Relaxed structures: SiP2

Sheets with different numbers of (001) layers were taken from layered SiP2, stacked as in the bulk. Each sheet stands free in vacuum, and its atoms and in-plane lattice relaxed.

A sheet of SiP2 (Pnma), 1 layer, relaxed in r2SCAN+D3(BJ):
12
Lattice="10.0766 0 0 0 3.4333 0 0 0 18.6877" pbc="T T F"
P 7.094 2.575 6.564
P 0.079 0.858 7.408
P 5.929 0.858 7.437
Si 8.848 2.575 7.996
P 3.004 2.575 8.587
Si 1.63 0.858 9.048
Si 6.668 0.858 9.64
P 8.043 2.575 10.1
Si 3.81 2.575 10.691
P 0.891 0.858 11.25
P 5.117 0.858 11.28
P 2.056 2.575 12.124

A sheet of SiP2 (Pnma), 1 layer, relaxed in rVV10:
12
Lattice="10.1475 0 0 0 3.4777 0 0 0 18.6877" pbc="T T F"
P 7.128 2.608 6.523
P 0.093 0.869 7.362
P 5.944 0.869 7.422
Si 8.916 2.608 7.959
P 3.044 2.608 8.591
Si 1.647 0.869 9.039
Si 6.721 0.869 9.649
P 8.118 2.608 10.097
Si 3.843 2.608 10.729
P 0.87 0.869 11.265
P 5.166 0.869 11.325
P 2.054 2.608 12.164

A sheet of SiP2 (Pnma), 1 layer, relaxed in r2SCAN+rVV10:
12
Lattice="10.1139 0 0 0 3.4369 0 0 0 18.6877" pbc="T T F"
P 7.129 2.578 6.561
P 0.074 0.859 7.413
P 5.959 0.859 7.431
Si 8.88 2.578 8.001
P 3.008 2.578 8.583
Si 1.633 0.859 9.049
Si 6.69 0.859 9.639
P 8.065 2.578 10.105
Si 3.823 2.578 10.686
P 0.902 0.859 11.257
P 5.131 0.859 11.274
P 2.072 2.578 12.127

A sheet of SiP2 (Pnma), 2 layers, relaxed in r2SCAN+D3(BJ):
24
Lattice="10.0999 0 0 0 3.432 0 0 0 25.788" pbc="T T F"
P 7.138 2.574 6.583
P 0.089 0.858 7.447
P 5.97 0.858 7.454
Si 8.88 2.574 8.029
P 3.006 2.574 8.613
Si 1.636 0.858 9.087
Si 6.703 0.858 9.656
P 8.073 2.574 10.132
Si 3.826 2.574 10.709
P 0.913 0.858 11.296
P 5.139 0.858 11.274
P 2.085 2.574 12.163
P 8.015 0.858 13.625
P 4.961 2.574 14.514
P 9.187 2.574 14.492
Si 6.274 0.858 15.079
P 2.026 0.858 15.656
Si 3.397 2.574 16.132
Si 8.464 2.574 16.701
P 7.093 0.858 17.175
Si 1.22 0.858 17.76
P 4.13 2.574 18.334
P 10.011 2.574 18.341
P 2.962 0.858 19.205

A sheet of SiP2 (Pnma), 2 layers, relaxed in rVV10:
24
Lattice="10.1883 0 0 0 3.4785 0 0 0 25.788" pbc="T T F"
P 7.188 2.609 6.504
P 0.1 0.87 7.363
P 5.998 0.87 7.397
Si 8.963 2.609 7.955
P 3.048 2.609 8.573
Si 1.656 0.87 9.036
Si 6.766 0.87 9.623
P 8.157 2.609 10.092
Si 3.863 2.609 10.704
P 0.895 0.87 11.27
P 5.194 0.87 11.277
P 2.087 2.609 12.165
P 8.101 0.87 13.623
P 4.994 2.609 14.511
P 9.293 2.609 14.518
Si 6.325 0.87 15.084
P 2.031 0.87 15.696
Si 3.423 2.609 16.165
Si 8.532 2.609 16.752
P 7.14 0.87 17.215
Si 1.225 0.87 17.833
P 4.19 2.609 18.391
P 10.089 2.609 18.425
P 3.001 0.87 19.284

A sheet of SiP2 (Pnma), 2 layers, relaxed in r2SCAN+rVV10:
24
Lattice="10.1415 0 0 0 3.437 0 0 0 25.788" pbc="T T F"
P 7.168 2.578 6.565
P 0.077 0.859 7.434
P 5.995 0.859 7.433
Si 8.909 2.578 8.016
P 3.004 2.578 8.593
Si 1.633 0.859 9.071
Si 6.722 0.859 9.64
P 8.093 2.578 10.12
Si 3.834 2.578 10.689
P 0.916 0.859 11.287
P 5.149 0.859 11.257
P 2.095 2.578 12.151
P 8.046 0.859 13.637
P 4.992 2.578 14.531
P 9.225 2.578 14.501
Si 6.307 0.859 15.099
P 2.048 0.859 15.668
Si 3.419 2.578 16.148
Si 8.509 2.578 16.717
P 7.138 0.859 17.195
Si 1.233 0.859 17.772
P 4.146 2.578 18.356
P 10.064 2.578 18.354
P 2.974 0.859 19.223

A sheet of SiP2 (Pnma), 3 layers, relaxed in r2SCAN+D3(BJ):
36
Lattice="10.096 0 0 0 3.4312 0 0 0 32.8883" pbc="T T F"
P 7.123 2.573 6.591
P 0.081 0.858 7.453
P 5.957 0.858 7.464
Si 8.868 2.573 8.035
P 2.998 2.573 8.622
Si 1.627 0.858 9.095
Si 6.692 0.858 9.665
P 8.063 2.573 10.14
Si 3.817 2.573 10.719
P 0.903 0.858 11.304
P 5.13 0.858 11.285
P 2.075 2.573 12.172
P 8.01 0.858 13.642
P 4.96 2.573 14.543
P 9.181 2.573 14.51
Si 6.275 0.858 15.102
P 2.042 0.858 15.688
Si 3.409 2.573 16.172
Si 8.457 2.573 16.716
P 7.09 0.858 17.2
Si 1.227 0.858 17.787
P 10.008 2.573 18.346
P 4.133 2.573 18.379
P 2.962 0.858 19.246
P 7.123 2.573 20.716
P 0.082 0.858 21.603
P 5.951 0.858 21.584
Si 8.865 2.573 22.169
P 3.015 2.573 22.749
Si 1.644 0.858 23.223
Si 6.675 0.858 23.793
P 8.046 2.573 24.266
Si 3.82 2.573 24.854
P 0.909 0.858 25.424
P 5.129 0.858 25.435
P 2.075 2.573 26.297

A sheet of SiP2 (Pnma), 3 layers, relaxed in rVV10:
36
Lattice="10.2026 0 0 0 3.4788 0 0 0 32.8883" pbc="T T F"
P 7.188 2.609 6.495
P 0.084 0.87 7.359
P 5.997 0.87 7.387
Si 8.961 2.609 7.949
P 3.035 2.609 8.564
Si 1.644 0.87 9.03
Si 6.761 0.87 9.614
P 8.152 2.609 10.085
Si 3.855 2.609 10.693
P 0.89 0.87 11.266
P 5.187 0.87 11.266
P 2.083 2.609 12.159
P 8.112 0.87 13.599
P 5.015 2.609 14.506
P 9.306 2.609 14.492
Si 6.348 0.87 15.073
P 2.062 0.87 15.685
Si 3.451 2.609 16.165
Si 8.552 2.609 16.724
P 7.164 0.87 17.203
Si 1.246 0.87 17.816
P 4.205 2.609 18.396
P 10.116 2.609 18.383
P 3.01 0.87 19.289
P 7.185 2.609 20.73
P 0.085 0.87 21.623
P 5.991 0.87 21.623
Si 8.957 2.609 22.196
P 3.051 2.609 22.803
Si 1.66 0.87 23.274
Si 6.745 0.87 23.858
P 8.137 2.609 24.324
Si 3.86 2.609 24.939
P 0.896 0.87 25.501
P 5.186 0.87 25.529
P 2.086 2.609 26.393

A sheet of SiP2 (Pnma), 3 layers, relaxed in r2SCAN+rVV10:
36
Lattice="10.1503 0 0 0 3.437 0 0 0 32.8883" pbc="T T F"
P 7.169 2.578 6.583
P 5.997 0.859 7.45
P 0.07 0.859 7.455
Si 8.909 2.578 8.036
P 2.998 2.578 8.61
Si 1.627 0.859 9.091
Si 6.721 0.859 9.657
P 8.092 2.578 10.139
Si 3.831 2.578 10.705
P 0.914 0.859 11.307
P 5.146 0.859 11.272
P 2.094 2.578 12.17
P 8.05 0.859 13.639
P 5.003 2.578 14.548
P 9.229 2.578 14.503
Si 6.319 0.859 15.109
P 2.071 0.859 15.682
Si 3.439 2.578 16.172
Si 8.514 2.578 16.716
P 7.146 0.859 17.207
Si 1.244 0.859 17.779
P 10.078 2.578 18.34
P 4.154 2.578 18.386
P 2.975 0.859 19.249
P 7.169 2.578 20.719
P 0.071 0.859 21.616
P 5.989 0.859 21.581
Si 8.906 2.578 22.183
P 3.017 2.578 22.749
Si 1.646 0.859 23.231
Si 6.702 0.859 23.798
P 8.073 2.578 24.278
Si 3.834 2.578 24.852
P 0.921 0.859 25.439
P 5.145 0.859 25.434
P 2.094 2.578 26.305
